Relaxed structures: Al0.8125Ga0.1875As/Al0.25Ga0.75As on GaAs(001)

Each layer is strained to the substrate's lattice, and an alloy is one quasirandom cell.

A superlattice of the two layers (Al26As48Ga22), relaxed in r2SCAN:
96
Lattice="7.9917 0 0 0 7.9917 0 0 0 33.9971" pbc="T T T"
Ga 3.999 3.997 0.716
Al 7.99 3.998 0.711
Al 3.999 7.99 0.719
Al 7.99 7.99 0.716
As 1.999 0 2.132
As 5.994 0.003 2.134
As 1.994 3.995 2.132
As 5.997 3.992 2.134
Al 1.998 5.992 3.546
Al 1.998 1.999 3.55
Al 5.993 1.998 3.555
Ga 5.992 5.992 3.55
As 0 1.998 4.968
As 3.995 1.994 4.968
As 0.003 5.994 4.969
As 3.992 5.998 4.968
Al 3.997 0.001 6.391
Al 7.99 0 6.387
Ga 3.997 3.997 6.385
Al 7.99 3.995 6.383
As 5.994 0 7.807
As 1.994 3.996 7.805
As 5.997 3.996 7.806
As 1.998 7.991 7.806
Al 1.998 1.999 9.223
Al 5.993 1.999 9.223
Al 1.999 5.993 9.223
Al 5.993 5.993 9.223
As 3.996 1.994 10.641
As 7.991 1.999 10.641
As 0 5.993 10.64
As 3.996 5.997 10.64
Al 0.001 3.998 12.056
Ga 3.996 3.997 12.059
Al 0 7.991 12.059
Al 3.995 7.99 12.064
As 1.997 0.001 13.479
As 5.994 0.003 13.477
As 1.996 3.995 13.478
As 5.996 3.993 13.477
Al 1.998 1.999 14.896
Al 5.993 1.998 14.898
Al 1.998 5.992 14.891
Ga 5.992 5.992 14.894
As 3.996 1.998 16.309
As 7.991 1.997 16.309
As 0.002 5.996 16.31
As 3.994 5.994 16.31
Al 0 0.001 17.727
Ga 3.999 0 17.729
Ga 3.998 3.996 17.728
Ga 7.99 3.997 17.725
As 5.997 0 19.144
As 1.998 3.997 19.145
As 5.994 3.996 19.145
As 1.996 7.991 19.143
Al 2 1.997 20.554
Ga 5.993 1.998 20.562
Al 2 5.995 20.555
Ga 5.993 5.994 20.561
As 0.003 1.998 21.971
As 3.993 1.999 21.973
As 0.002 5.994 21.97
As 3.995 5.993 21.972
Ga 3.999 3.997 23.388
Ga 7.989 3.997 23.388
Ga 3.999 7.99 23.388
Ga 7.989 7.99 23.388
As 1.998 0.003 24.803
As 5.994 0 24.804
As 1.999 3.994 24.801
As 5.993 3.995 24.803
Al 1.996 2 26.217
Ga 5.994 1.999 26.218
Ga 1.998 5.993 26.212
Ga 5.994 5.992 26.216
As 0 1.995 27.632
As 3.995 1.998 27.63
As -0.001 5.997 27.632
As 3.997 5.994 27.63
Al 0.001 0.001 29.048
Ga 3.998 0 29.047
Ga 3.997 3.996 29.045
Ga 7.991 3.997 29.043
As 1.998 0 30.464
As 1.998 3.995 30.463
As 5.994 3.997 30.462
As 5.995 7.99 30.463
Al 1.999 1.999 31.875
Ga 5.992 1.999 31.879
Al 1.999 5.993 31.874
Ga 5.992 5.992 31.881
As 0.002 1.997 33.296
As 3.994 1.996 33.297
As 0.003 5.995 33.295
As 3.992 5.995 33.296
